Relaxed structures from a DFT study of NO adsorbed on Ru(10-15)

They can include metastable forms and reference structures, such as a clean host or a free molecule. Learned potentials proposed many of the starting structures, and made any amorphous part.

A slab (NORu80), relaxed in rev-vdW-DF2 with the first 40 atoms held:
82
Lattice="12.5651 0 0 -1.1695 10.7792 0 0 0 22.5" pbc="T T F"
Ru 6.883 0.747 6
Ru 6.591 3.442 6
Ru 6.299 6.136 6
Ru 6.006 8.831 6
Ru 0.308 0.034 6.134
Ru 0.016 2.728 6.134
Ru -0.276 5.423 6.134
Ru -0.569 8.118 6.134
Ru 4.544 1.856 6.804
Ru 4.252 4.551 6.804
Ru 3.96 7.246 6.804
Ru 3.667 9.941 6.804
Ru 10.535 1.143 6.937
Ru 10.242 3.838 6.937
Ru 9.95 6.533 6.937
Ru 9.657 9.227 6.937
Ru 2.498 0.271 7.607
Ru 2.205 2.966 7.607
Ru 1.913 5.661 7.607
Ru 1.621 8.355 7.607
Ru 8.196 2.252 7.741
Ru 7.903 4.947 7.741
Ru 7.611 7.642 7.741
Ru 7.318 10.337 7.741
Ru 0.159 1.381 8.411
Ru -0.134 4.075 8.411
Ru -0.426 6.77 8.411
Ru -0.718 9.465 8.411
Ru 6.149 0.667 8.544
Ru 5.857 3.362 8.544
Ru 5.564 6.057 8.544
Ru 5.272 8.752 8.544
Ru 10.385 2.49 9.214
Ru 10.092 5.185 9.214
Ru 9.8 7.88 9.214
Ru 9.508 10.574 9.214
Ru 3.81 1.777 9.348
Ru 3.518 4.471 9.348
Ru 3.225 7.166 9.348
Ru 2.933 9.861 9.348
Ru 8.341 0.904 10.009
Ru 8.028 3.598 9.984
Ru 7.757 6.296 10.008
Ru 7.469 8.99 10.005
Ru 1.771 0.194 10.118
Ru 1.474 2.885 10.117
Ru 1.182 5.582 10.116
Ru 0.891 8.273 10.117
Ru 6.008 2.028 10.811
Ru 5.713 4.697 10.812
Ru 5.409 7.414 10.794
Ru 5.115 10.088 10.799
Ru 11.978 1.306 10.943
Ru 11.7 3.995 10.928
Ru 11.396 6.683 10.942
Ru 11.09 9.383 10.938
Ru 3.939 0.424 11.645
Ru 3.629 3.119 11.646
Ru 3.053 8.516 11.638
Ru 9.662 2.353 11.742
Ru 9.357 5.163 11.742
Ru 3.342 5.814 11.653
Ru 9.04 7.79 11.736
Ru 8.746 10.499 11.734
Ru 1.576 1.527 12.336
Ru 1.297 4.231 12.32
Ru 0.992 6.925 12.335
Ru 0.691 9.618 12.327
Ru 7.527 0.773 12.476
Ru 6.932 6.251 12.474
Ru 6.684 8.906 12.473
Ru 7.277 3.518 12.587
Ru 11.886 2.672 13.127
N 9.258 3.732 13.122
Ru 11.595 5.328 13.127
Ru 11.311 8.05 13.083
Ru 11.019 10.732 13.084
Ru 5.316 1.94 13.234
Ru 5.024 4.637 13.236
Ru 4.723 7.329 13.23
Ru 4.436 10.023 13.237
O 10.296 3.842 14.073

A slab (NORu80), relaxed in rev-vdW-DF2 with the first 40 atoms held:
82
Lattice="12.5651 0 0 -1.1695 10.7792 0 0 0 22.5" pbc="T T F"
Ru 6.883 0.747 6
Ru 6.591 3.442 6
Ru 6.299 6.136 6
Ru 6.006 8.831 6
Ru 0.308 0.034 6.134
Ru 0.016 2.728 6.134
Ru -0.276 5.423 6.134
Ru -0.569 8.118 6.134
Ru 4.544 1.856 6.804
Ru 4.252 4.551 6.804
Ru 3.96 7.246 6.804
Ru 3.667 9.941 6.804
Ru 10.535 1.143 6.937
Ru 10.242 3.838 6.937
Ru 9.95 6.533 6.937
Ru 9.657 9.227 6.937
Ru 2.498 0.271 7.607
Ru 2.205 2.966 7.607
Ru 1.913 5.661 7.607
Ru 1.621 8.355 7.607
Ru 8.196 2.252 7.741
Ru 7.903 4.947 7.741
Ru 7.611 7.642 7.741
Ru 7.318 10.337 7.741
Ru 0.159 1.381 8.411
Ru -0.134 4.075 8.411
Ru -0.426 6.77 8.411
Ru -0.718 9.465 8.411
Ru 6.149 0.667 8.544
Ru 5.857 3.362 8.544
Ru 5.564 6.057 8.544
Ru 5.272 8.752 8.544
Ru 10.385 2.49 9.214
Ru 10.092 5.185 9.214
Ru 9.8 7.88 9.214
Ru 9.508 10.574 9.214
Ru 3.81 1.777 9.348
Ru 3.518 4.471 9.348
Ru 3.225 7.166 9.348
Ru 2.933 9.861 9.348
Ru 8.349 0.907 10.01
Ru 8.057 3.601 10.009
Ru 7.761 6.292 10.007
Ru 7.468 8.993 10.009
Ru 1.77 0.189 10.121
Ru 1.477 2.886 10.113
Ru 1.184 5.583 10.121
Ru 0.881 8.275 10.116
Ru 6.002 2.016 10.795
Ru 5.711 4.711 10.797
Ru 5.419 7.405 10.795
Ru 5.126 10.099 10.795
Ru 11.966 1.3 10.942
Ru 11.673 3.992 10.943
Ru 11.386 6.686 10.93
Ru 11.093 9.386 10.93
Ru 3.925 0.427 11.643
Ru 3.638 3.121 11.642
Ru 3.341 5.815 11.643
Ru 9.623 2.408 11.748
Ru 9.34 5.106 11.726
Ru 9.035 7.796 11.732
Ru 3.047 8.51 11.651
Ru 8.756 10.491 11.727
Ru 1.574 1.531 12.324
Ru 1.282 4.23 12.324
Ru 1.016 6.908 12.323
Ru 0.721 9.638 12.323
Ru 7.546 0.822 12.47
Ru 7.257 3.513 12.472
Ru 6.963 6.211 12.471
Ru 6.673 8.905 12.472
Ru 11.885 2.653 13.078
Ru 11.611 5.335 13.085
Ru 11.022 10.754 13.085
Ru 5.321 1.94 13.23
Ru 5.028 4.636 13.231
Ru 4.735 7.33 13.228
Ru 11.283 8.041 13.203
Ru 4.441 10.027 13.229
N 11.076 8.014 14.963
O 10.89 7.99 16.123

A slab (NORu80), relaxed in rev-vdW-DF2 with the first 40 atoms held:
82
Lattice="12.5651 0 0 -1.1695 10.7792 0 0 0 22.5" pbc="T T F"
Ru 6.883 0.747 6
Ru 6.591 3.442 6
Ru 6.299 6.136 6
Ru 6.006 8.831 6
Ru 0.308 0.034 6.134
Ru 0.016 2.728 6.134
Ru -0.276 5.423 6.134
Ru -0.569 8.118 6.134
Ru 4.544 1.856 6.804
Ru 4.252 4.551 6.804
Ru 3.96 7.246 6.804
Ru 3.667 9.941 6.804
Ru 10.535 1.143 6.937
Ru 10.242 3.838 6.937
Ru 9.95 6.533 6.937
Ru 9.657 9.227 6.937
Ru 2.498 0.271 7.607
Ru 2.205 2.966 7.607
Ru 1.913 5.661 7.607
Ru 1.621 8.355 7.607
Ru 8.196 2.252 7.741
Ru 7.903 4.947 7.741
Ru 7.611 7.642 7.741
Ru 7.318 10.337 7.741
Ru 0.159 1.381 8.411
Ru -0.134 4.075 8.411
Ru -0.426 6.77 8.411
Ru -0.718 9.465 8.411
Ru 6.149 0.667 8.544
Ru 5.857 3.362 8.544
Ru 5.564 6.057 8.544
Ru 5.272 8.752 8.544
Ru 10.385 2.49 9.214
Ru 10.092 5.185 9.214
Ru 9.8 7.88 9.214
Ru 9.508 10.574 9.214
Ru 3.81 1.777 9.348
Ru 3.518 4.471 9.348
Ru 3.225 7.166 9.348
Ru 2.933 9.861 9.348
Ru 8.345 0.906 10.016
Ru 8.052 3.6 10.016
Ru 7.763 6.298 10.009
Ru 7.471 8.988 10.009
Ru 1.765 0.189 10.112
Ru 1.471 2.888 10.112
Ru 1.184 5.579 10.114
Ru 0.892 8.277 10.113
Ru 5.991 2.014 10.791
Ru 5.709 4.702 10.789
Ru 5.417 7.405 10.791
Ru 5.122 10.108 10.789
Ru 11.969 1.298 10.937
Ru 11.673 3.995 10.934
Ru 11.385 6.689 10.936
Ru 11.089 9.383 10.936
Ru 3.915 0.425 11.63
Ru 3.623 3.12 11.629
Ru 9.624 2.409 11.739
Ru 9.331 5.103 11.745
Ru 3.342 5.811 11.652
Ru 9.049 7.799 11.739
Ru 3.048 8.515 11.652
Ru 8.747 10.49 11.743
Ru 1.585 1.534 12.315
Ru 1.274 4.229 12.326
Ru 1.001 6.923 12.322
Ru 0.694 9.617 12.325
Ru 7.571 0.803 12.472
Ru 7.275 3.536 12.472
Ru 6.961 6.202 12.467
Ru 6.667 8.911 12.467
Ru 11.886 2.652 13.081
Ru 11.592 5.351 13.079
Ru 11.303 8.041 13.08
Ru 11.01 10.739 13.082
Ru 5.022 4.666 13.222
Ru 4.737 7.331 13.219
Ru 4.445 9.996 13.223
Ru 5.297 1.939 13.352
N 5.063 1.914 15.106
O 4.919 1.899 16.272

A slab (NORu80), relaxed in rev-vdW-DF2 with the first 40 atoms held:
82
Lattice="12.5651 0 0 -1.1695 10.7792 0 0 0 22.5" pbc="T T F"
Ru 6.883 0.747 6
Ru 6.591 3.442 6
Ru 6.299 6.136 6
Ru 6.006 8.831 6
Ru 0.308 0.034 6.134
Ru 0.016 2.728 6.134
Ru -0.276 5.423 6.134
Ru -0.569 8.118 6.134
Ru 4.544 1.856 6.804
Ru 4.252 4.551 6.804
Ru 3.96 7.246 6.804
Ru 3.667 9.941 6.804
Ru 10.535 1.143 6.937
Ru 10.242 3.838 6.937
Ru 9.95 6.533 6.937
Ru 9.657 9.227 6.937
Ru 2.498 0.271 7.607
Ru 2.205 2.966 7.607
Ru 1.913 5.661 7.607
Ru 1.621 8.355 7.607
Ru 8.196 2.252 7.741
Ru 7.903 4.947 7.741
Ru 7.611 7.642 7.741
Ru 7.318 10.337 7.741
Ru 0.159 1.381 8.411
Ru -0.134 4.075 8.411
Ru -0.426 6.77 8.411
Ru -0.718 9.465 8.411
Ru 6.149 0.667 8.544
Ru 5.857 3.362 8.544
Ru 5.564 6.057 8.544
Ru 5.272 8.752 8.544
Ru 10.385 2.49 9.214
Ru 10.092 5.185 9.214
Ru 9.8 7.88 9.214
Ru 9.508 10.574 9.214
Ru 3.81 1.777 9.348
Ru 3.518 4.471 9.348
Ru 3.225 7.166 9.348
Ru 2.933 9.861 9.348
Ru 8.338 0.906 9.987
Ru 8.056 3.599 10.012
Ru 7.764 6.295 10.007
Ru 7.471 8.993 10.011
Ru 1.762 0.195 10.128
Ru 1.47 2.881 10.128
Ru 1.184 5.585 10.111
Ru 0.892 8.271 10.111
Ru 5.996 2.014 10.797
Ru 5.707 4.713 10.795
Ru 5.423 7.405 10.791
Ru 5.125 10.098 10.795
Ru 11.967 1.298 10.945
Ru 11.685 3.994 10.924
Ru 11.376 6.687 10.935
Ru 11.1 9.385 10.924
Ru 3.917 0.429 11.642
Ru 3.626 3.116 11.643
Ru 3.337 5.816 11.647
Ru 3.045 8.509 11.647
Ru 9.621 2.404 11.742
Ru 9.334 5.098 11.74
Ru 9.042 7.803 11.739
Ru 8.744 10.496 11.739
Ru 1.304 4.277 12.315
Ru 0.987 6.921 12.32
Ru 0.729 9.575 12.316
Ru 1.624 1.538 12.414
Ru 7.551 0.821 12.467
Ru 7.249 3.516 12.471
Ru 6.965 6.208 12.468
Ru 6.667 8.905 12.47
Ru 11.822 2.725 13.148
Ru 11.592 5.333 13.073
Ru 11.298 8.058 13.072
Ru 10.961 10.655 13.149
Ru 5.308 1.939 13.229
Ru 5.028 4.636 13.232
Ru 4.731 7.33 13.226
Ru 4.443 10.025 13.23
N 0.469 1.415 14.095
O 0.755 1.444 15.294
